Relaxed structures: I-42d CdSiAs2(101) on Imma Zn2SnO4(001) [spinel (100)]

2 cells of CdSiAs2(101) on 2 of Zn2SnO4(001), with [010] along [100]; the film is strained by +1.4% and +0.5% in the plane and −0.7% along its normal. The learned potential PET-MAD placed the film on the substrate, for up to three pairs of terminations. DFT then relaxed up to 6 Å on each side of the interface, with the rest of the substrate held and the rest of the film rigid, and the same atoms of each slab alone.

The interface (40 As, 20 Cd, 96 O, 20 Si, 24 Sn and 48 Zn atoms), relaxed in r2SCAN+rVV10:
248
Lattice="5.9844 0 0 0 12.4719 0 0 0 64.8" pbc="T T F"
O 4.663 1.557 6.65
O 1.336 4.676 6.588
O 4.644 4.676 6.585
O 4.663 7.793 6.65
O 1.336 10.912 6.588
O 4.644 10.912 6.585
O 1.316 1.557 6.651
O 1.316 7.793 6.651
Sn 5.982 3.121 6.798
Sn 5.983 6.23 6.797
Sn 5.982 9.357 6.798
Sn 5.983 12.466 6.797
Zn 2.992 4.674 7.766
Zn 2.992 10.91 7.766
O 5.979 0.104 8.804
Zn 1.52 1.557 8.797
Zn 4.455 1.558 8.792
O 5.981 3.012 8.804
O 5.979 6.34 8.804
Zn 1.52 7.793 8.797
Zn 4.455 7.794 8.792
O 5.981 9.248 8.804
O 2.989 0.082 8.918
O 2.988 3.032 8.92
O 2.989 6.318 8.918
O 2.988 9.268 8.92
Zn -0.001 4.676 9.83
Zn -0.001 10.912 9.83
Sn 2.992 -0.001 10.97
O 1.601 1.558 10.964
O 4.383 1.558 10.966
Sn 2.993 3.117 10.97
O 1.602 4.675 11.01
O 4.38 4.677 11.01
Sn 2.992 6.235 10.97
O 1.601 7.794 10.964
O 4.383 7.794 10.966
Sn 2.993 9.353 10.97
O 1.602 10.911 11.01
O 4.38 10.912 11.01
Zn 0 1.559 12.193
Zn 0 7.795 12.193
O 2.992 3.224 13.01
O 2.992 6.13 13.01
O 2.992 9.46 13.01
O 2.992 12.366 13.01
Zn 1.496 4.677 13.136
Zn 4.488 4.677 13.136
Zn 1.496 10.913 13.136
Zn 4.488 10.913 13.136
O 0 3.224 13.263
O 0 6.13 13.263
O 0 9.46 13.263
O 0 12.366 13.263
Zn 2.992 1.559 14.079
Zn 2.992 7.795 14.079
Sn 0 0 15.301
O 1.399 1.559 15.307
O 4.585 1.559 15.307
Sn 0 3.118 15.301
O 1.399 4.677 15.296
O 4.585 4.677 15.296
Sn 0 6.236 15.301
O 1.399 7.795 15.307
O 4.585 7.795 15.307
Sn 0 9.354 15.301
O 1.399 10.913 15.296
O 4.585 10.913 15.296
Zn 2.992 4.677 16.523
Zn 2.992 10.913 16.523
O 0 0.106 17.339
O 0 3.013 17.339
O 0 6.341 17.339
O 0 9.248 17.339
Zn 1.496 1.559 17.466
Zn 4.488 1.559 17.466
Zn 1.496 7.795 17.466
Zn 4.488 7.795 17.466
O 2.992 0.106 17.593
O 2.992 3.013 17.593
O 2.992 6.341 17.593
O 2.992 9.248 17.593
Zn 0 4.677 18.409
Zn 0 10.913 18.409
Sn 2.992 0 19.631
O 1.593 1.559 19.625
O 4.391 1.559 19.625
Sn 2.992 3.118 19.631
O 1.593 4.677 19.637
O 4.391 4.677 19.637
Sn 2.992 6.236 19.631
O 1.593 7.795 19.625
O 4.391 7.795 19.625
Sn 2.992 9.354 19.631
O 1.593 10.913 19.637
O 4.391 10.913 19.637
Zn 0 1.559 20.853
Zn 0 7.795 20.853
O 2.992 3.224 21.669
O 2.992 6.13 21.669
O 2.992 9.46 21.669
O 2.992 12.366 21.669
Zn 1.496 4.677 21.796
Zn 4.488 4.677 21.796
Zn 1.496 10.913 21.796
Zn 4.488 10.913 21.796
O 0 3.224 21.923
O 0 6.13 21.923
O 0 9.46 21.923
O 0 12.366 21.923
Zn 2.992 1.559 22.739
Zn 2.992 7.795 22.739
Sn 0 0 23.961
O 1.399 1.559 23.967
O 4.585 1.559 23.967
Sn 0 3.118 23.961
O 1.399 4.677 23.955
O 4.585 4.677 23.955
Sn 0 6.236 23.961
O 1.399 7.795 23.967
O 4.585 7.795 23.967
Sn 0 9.354 23.961
O 1.399 10.913 23.955
O 4.585 10.913 23.955
Zn 2.992 4.677 25.183
Zn 2.992 10.913 25.183
O 5.983 0.075 25.995
O 5.982 3.001 25.992
O 0 6.368 25.991
O 0.001 9.245 26.003
Zn 1.497 1.509 26.083
Zn 4.493 1.518 26.1
O 2.99 2.987 26.147
Zn 4.488 7.809 26.149
O 2.998 0.074 26.247
Zn 1.501 7.804 26.152
O 3.002 6.36 26.27
O 2.993 9.252 26.308
Zn 5.972 4.695 27.021
Zn 5.982 10.889 27.09
Sn 2.963 3.141 28.137
O 1.608 1.528 28.183
O 4.349 1.548 28.219
O 1.585 4.721 28.215
O 4.389 4.686 28.242
Sn 3.004 6.252 28.316
O 1.589 10.905 28.336
O 4.389 10.912 28.332
Sn 2.987 12.448 28.291
O 1.599 7.799 28.381
O 4.399 7.801 28.391
Sn 2.995 9.353 28.357
Zn 0.006 1.504 29.332
Zn 0.036 7.807 29.759
O 2.929 3.273 30.114
Zn 1.382 4.606 30.333
Zn 4.578 4.538 30.36
O 3.004 6.093 30.375
O 3.002 9.52 30.43
O 2.964 12.361 30.365
O 0.055 3.115 30.473
Zn 1.333 10.923 30.483
Zn 4.62 10.913 30.492
O 5.948 12.434 30.608
O 0 6.003 30.745
O 5.977 9.494 30.712
Zn 3.126 1.62 31.152
Zn 3.199 7.802 31.253
Cd 0.058 1.574 32.199
As 4.058 3.184 32.762
Cd 5.698 5.454 32.896
As 4.048 7.426 33.649
As 1.58 0.755 34.107
Si 2.755 2.752 34.557
Si 5.379 9.117 34.626
As 4.357 11.169 34.565
As 1.388 4.731 34.832
Si 2.603 6.636 35.444
Si 5.726 0.426 35.568
As 1.204 8.515 35.932
As 4.312 2.235 36.23
Cd 2.772 10.572 36.709
Cd 5.696 4.366 36.833
As 3.873 6.198 37.418
As 0.943 12.334 37.509
Cd 2.655 1.811 38.122
Cd 5.647 8.047 38.122
As 1.166 3.838 38.971
As 4.158 10.074 38.971
Si 2.651 5.642 39.414
Si 5.643 11.878 39.414
As 4.401 1.32 40.054
As 1.409 7.556 40.054
Si 5.644 3.234 40.696
Si 2.651 9.47 40.696
As 4.16 5.039 41.136
As 1.167 11.274 41.136
Cd 2.654 0.83 41.987
Cd 5.647 7.066 41.987
As 0.916 2.729 42.632
As 3.908 8.965 42.632
Cd 2.655 4.63 43.276
Cd 5.647 10.866 43.276
As 4.158 0.421 44.126
As 1.166 6.657 44.126
Si 5.643 2.225 44.569
Si 2.651 8.461 44.569
As 4.401 4.139 45.209
As 1.409 10.375 45.209
Si 5.644 6.053 45.85
Si 2.651 12.289 45.85
As 1.167 1.621 46.291
As 4.16 7.857 46.291
Cd 2.654 3.648 47.142
Cd 5.647 9.884 47.142
As 0.916 5.548 47.787
As 3.908 11.784 47.787
Cd 5.647 1.213 48.431
Cd 2.655 7.449 48.431
As 4.158 3.24 49.281
As 1.166 9.476 49.281
Si 5.643 5.044 49.723
Si 2.651 11.28 49.723
As 1.409 0.722 50.364
As 4.401 6.958 50.364
Si 2.651 2.636 51.005
Si 5.644 8.872 51.005
As 1.167 4.44 51.446
As 4.16 10.676 51.446
Cd 5.647 0.231 52.296
Cd 2.654 6.467 52.296
As 3.923 2.131 52.911
As 0.902 8.359 52.955
Cd 2.633 10.28 53.55
Cd 5.748 3.903 53.666
As 4.217 5.983 54.382
As 1.183 12.316 54.397
Si 2.717 1.636 54.862
Si 5.6 7.867 54.9
As 4.374 9.798 55.498
Si 2.339 5.49 55.607
As 1.386 3.408 55.771
Si 5.681 11.721 56.177
As 4.395 1.25 56.536
As 0.951 7.021 56.678
Cd 2.199 9.323 56.952
Cd 2.546 0.04 57.756
As 0.597 11.022 58.233

The strained slab of I-42d CdSiAs2(101) alone (40 As, 20 Cd and 20 Si atoms), relaxed in r2SCAN+rVV10:
80
Lattice="5.9844 0 0 0 12.4719 0 0 0 40.32" pbc="T T F"
As 3.557 3.46 7.12
Cd 5.51 1.963 7.584
Cd 5.147 5.155 8.406
As 3.923 7.473 8.718
As 1.387 0.784 8.83
Si 2.672 2.789 9.197
As 4.362 11.085 9.609
As 1.349 4.705 9.835
Si 5.294 8.993 9.833
Si 5.689 0.402 10.501
Si 2.586 6.607 10.479
As 4.162 2.195 10.974
As 1.23 8.51 10.976
Cd 2.739 10.602 11.704
Cd 5.62 4.225 11.808
As 3.87 6.139 12.415
As 0.91 12.368 12.455
Cd 2.636 1.798 13.074
Cd 5.628 8.034 13.074
As 1.147 3.826 13.923
As 4.139 10.062 13.923
Si 2.632 5.629 14.366
Si 5.624 11.865 14.366
As 4.382 1.308 15.006
As 1.39 7.544 15.006
Si 5.625 3.221 15.648
Si 2.632 9.457 15.648
As 4.141 5.026 16.088
As 1.149 11.262 16.088
Cd 2.635 0.817 16.939
Cd 5.628 7.053 16.939
As 0.897 2.716 17.584
As 3.889 8.953 17.584
Cd 2.636 4.617 18.228
Cd 5.628 10.853 18.228
As 4.139 0.409 19.078
As 1.147 6.644 19.078
Si 5.624 2.212 19.52
Si 2.632 8.448 19.52
As 4.382 4.126 20.161
As 1.39 10.362 20.161
Si 5.625 6.04 20.802
Si 2.632 12.276 20.802
As 1.149 1.609 21.243
As 4.141 7.845 21.243
Cd 2.635 3.636 22.093
Cd 5.628 9.872 22.093
As 0.897 5.535 22.739
As 3.889 11.771 22.739
Cd 5.628 1.2 23.383
Cd 2.636 7.436 23.383
As 4.139 3.227 24.233
As 1.147 9.463 24.233
Si 5.624 5.031 24.675
Si 2.632 11.267 24.675
As 1.39 0.709 25.316
As 4.382 6.945 25.316
Si 2.632 2.623 25.957
Si 5.625 8.859 25.957
As 1.149 4.428 26.398
As 4.141 10.663 26.398
Cd 5.628 0.219 27.248
Cd 2.635 6.454 27.248
As 3.904 2.118 27.863
As 0.883 8.346 27.907
Cd 2.614 10.267 28.502
Cd 5.729 3.891 28.618
As 4.198 5.971 29.334
As 1.164 12.304 29.349
Si 2.698 1.623 29.814
Si 5.581 7.854 29.852
As 4.355 9.785 30.45
Si 2.32 5.477 30.559
As 1.367 3.395 30.723
Si 5.662 11.708 31.128
As 4.376 1.238 31.488
As 0.932 7.008 31.63
Cd 2.18 9.31 31.904
Cd 2.527 0.027 32.708
As 0.578 11.009 33.185

The interface (40 As, 20 Cd, 96 O, 20 Si, 24 Sn and 48 Zn atoms), relaxed in r2SCAN+rVV10:
248
Lattice="5.9844 0 0 0 12.4719 0 0 0 64.8" pbc="T T F"
Zn 2.978 4.676 6.606
Zn 2.978 10.912 6.606
O 5.98 0.123 6.856
O 5.983 2.992 6.856
O 5.98 6.359 6.856
O 5.983 9.228 6.856
O 2.989 0.202 7.045
Zn 1.309 1.557 6.998
Zn 4.669 1.558 6.992
O 2.989 2.913 7.044
O 2.989 6.438 7.045
Zn 1.309 7.793 6.998
Zn 4.669 7.794 6.992
O 2.989 9.149 7.044
Zn 5.981 4.676 7.721
Zn 5.981 10.912 7.721
O 1.63 4.675 9.081
O 4.353 4.677 9.084
O 1.63 10.911 9.081
O 4.353 10.913 9.084
Sn 2.992 0.018 9.155
O 1.607 1.558 9.157
O 4.376 1.558 9.158
Sn 2.992 3.098 9.154
Sn 2.992 6.254 9.155
O 1.607 7.794 9.157
O 4.376 7.794 9.158
Sn 2.992 9.334 9.154
Zn 0.001 1.558 10.356
Zn 0.001 7.794 10.356
O 2.992 3.232 11.188
O 2.992 6.123 11.188
O 2.992 9.468 11.188
O 2.992 12.359 11.188
Zn 1.496 4.677 11.282
Zn 4.488 4.677 11.282
Zn 1.496 10.913 11.282
Zn 4.488 10.913 11.282
O 0 3.224 11.409
O 0 6.13 11.409
O 0 9.46 11.409
O 0 12.366 11.409
Zn 2.992 1.559 12.225
Zn 2.992 7.795 12.225
Sn 0 0 13.447
Sn 0 3.118 13.447
O 1.399 4.677 13.441
O 4.585 4.677 13.441
Sn 0 6.236 13.447
Sn 0 9.354 13.447
O 1.399 10.913 13.441
O 4.585 10.913 13.441
O 1.399 1.559 13.453
O 4.585 1.559 13.453
O 1.399 7.795 13.453
O 4.585 7.795 13.453
Zn 2.992 4.677 14.669
Zn 2.992 10.913 14.669
O 0 0.106 15.485
O 0 3.013 15.485
O 0 6.341 15.485
O 0 9.248 15.485
Zn 1.496 1.559 15.612
Zn 4.488 1.559 15.612
Zn 1.496 7.795 15.612
Zn 4.488 7.795 15.612
O 2.992 0.106 15.739
O 2.992 3.013 15.739
O 2.992 6.341 15.739
O 2.992 9.248 15.739
Zn 0 4.677 16.555
Zn 0 10.913 16.555
Sn 2.992 0 17.777
O 1.593 1.559 17.771
O 4.391 1.559 17.771
Sn 2.992 3.118 17.777
O 1.593 4.677 17.782
O 4.391 4.677 17.782
Sn 2.992 6.236 17.777
O 1.593 7.795 17.771
O 4.391 7.795 17.771
Sn 2.992 9.354 17.777
O 1.593 10.913 17.782
O 4.391 10.913 17.782
Zn 0 1.559 18.999
Zn 0 7.795 18.999
O 2.992 3.224 19.815
O 2.992 6.13 19.815
O 2.992 9.46 19.815
O 2.992 12.366 19.815
Zn 1.496 4.677 19.942
Zn 4.488 4.677 19.942
Zn 1.496 10.913 19.942
Zn 4.488 10.913 19.942
O 0 3.224 20.069
O 0 6.13 20.069
O 0 9.46 20.069
O 0 12.366 20.069
Zn 2.992 1.559 20.885
Zn 2.992 7.795 20.885
Sn 0 0 22.107
O 1.399 1.559 22.112
O 4.585 1.559 22.112
Sn 0 3.118 22.107
O 1.399 4.677 22.101
O 4.585 4.677 22.101
Sn 0 6.236 22.107
O 1.399 7.795 22.112
O 4.585 7.795 22.112
Sn 0 9.354 22.107
O 1.399 10.913 22.101
O 4.585 10.913 22.101
Zn 2.992 4.677 23.328
Zn 2.992 10.913 23.328
O 0 0.106 24.145
O 0 3.013 24.145
O 0 6.341 24.145
O 0 9.248 24.145
Zn 1.496 1.559 24.271
Zn 4.488 1.559 24.271
Zn 1.496 7.795 24.271
Zn 4.488 7.795 24.271
O 2.992 0.106 24.398
O 2.992 3.013 24.398
O 2.992 6.341 24.398
O 2.992 9.248 24.398
Zn 0 4.677 25.215
Zn 0 10.913 25.215
Sn 2.985 0.001 26.44
O 1.587 1.547 26.429
O 4.39 1.544 26.43
Sn 2.992 3.1 26.435
O 4.385 4.647 26.409
O 1.603 4.66 26.415
Sn 3.01 6.23 26.415
O 1.612 7.803 26.448
Sn 3.004 9.376 26.427
O 1.584 10.933 26.449
O 4.392 10.946 26.432
O 4.394 7.804 26.451
Zn 5.982 1.481 27.651
Zn 0.043 7.818 27.723
O 2.994 6.048 28.426
O 2.989 9.56 28.439
O 2.992 3.193 28.489
Zn 1.464 4.674 28.518
O 2.984 12.403 28.503
Zn 4.479 4.633 28.559
O 5.918 6.033 28.633
Zn 1.46 10.935 28.628
Zn 4.472 10.987 28.635
O 0.008 3.171 28.667
O 5.882 9.564 28.707
O 5.968 12.4 28.882
Zn 3.075 7.811 29.322
Zn 3.014 1.561 29.631
O 1.326 7.786 30.076
O 4.496 7.742 30.631
Sn 0.025 3.057 30.657
O 1.359 4.645 30.744
Sn 0.019 6.305 30.666
Sn 5.973 9.257 30.735
O 4.709 4.638 30.798
O 1.384 10.875 30.794
Sn 0.023 0.005 30.944
O 1.405 1.579 30.898
O 4.632 1.574 30.922
O 4.652 10.889 31.017
Cd 2.941 5.329 31.994
Cd 2.88 10.432 32.347
As 0.888 7.795 32.794
As 0.778 12.083 33.708
As 4.069 5.542 34.233
Si 5.23 7.6 34.395
As 0.868 3.451 34.555
Si 1.914 1.399 34.698
As 3.873 9.575 34.676
Si 5.169 11.417 35.394
Si 2.153 5.245 35.562
As 3.765 0.824 35.93
As 0.739 7.068 36.15
Cd 5.236 2.918 36.687
Cd 2.226 9.14 36.724
As 0.389 10.949 37.391
As 3.389 4.666 37.476
Cd 2.128 0.368 38.079
Cd 5.12 6.604 38.079
As 0.639 2.395 38.928
As 3.632 8.631 38.928
Si 2.124 4.199 39.371
Si 5.116 10.435 39.371
As 0.883 6.113 40.011
As 3.875 12.349 40.011
Si 5.117 1.791 40.653
Si 2.125 8.027 40.653
As 3.633 3.595 41.093
As 0.641 9.831 41.093
Cd 5.12 5.622 41.944
Cd 2.128 11.858 41.944
As 0.39 1.286 42.589
As 3.382 7.522 42.589
Cd 2.128 3.187 43.233
Cd 5.12 9.422 43.233
As 0.639 5.214 44.083
As 3.632 11.45 44.083
Si 5.116 0.781 44.525
Si 2.124 7.018 44.525
As 3.875 2.696 45.166
As 0.883 8.932 45.166
Si 5.117 4.61 45.807
Si 2.125 10.846 45.807
As 0.641 0.178 46.248
As 3.633 6.414 46.248
Cd 2.128 2.205 47.099
Cd 5.12 8.441 47.099
As 0.39 4.105 47.744
As 3.382 10.341 47.744
Cd 2.128 6.005 48.388
Cd 5.12 12.241 48.388
As 3.632 1.797 49.237
As 0.639 8.033 49.237
Si 5.116 3.6 49.68
Si 2.124 9.836 49.68
As 3.875 5.514 50.321
As 0.883 11.751 50.321
Si 2.125 1.192 50.962
Si 5.117 7.428 50.962
As 0.641 2.997 51.403
As 3.633 9.233 51.403
Cd 2.128 5.024 52.253
Cd 5.12 11.26 52.253
As 3.368 0.679 52.912
As 0.404 6.923 52.867
Cd 5.099 2.601 53.507
Cd 2.229 8.696 53.623
As 0.698 10.776 54.339
As 3.649 4.637 54.354
Si 5.183 6.428 54.819
Si 2.082 0.188 54.857
As 0.855 2.118 55.455
Si 4.805 10.282 55.564
As 3.852 8.2 55.728
Si 2.163 4.042 56.133
As 0.876 6.043 56.493
As 3.417 11.813 56.635
Cd 4.665 1.644 56.909
Cd 5.012 4.833 57.712
As 3.063 3.343 58.19
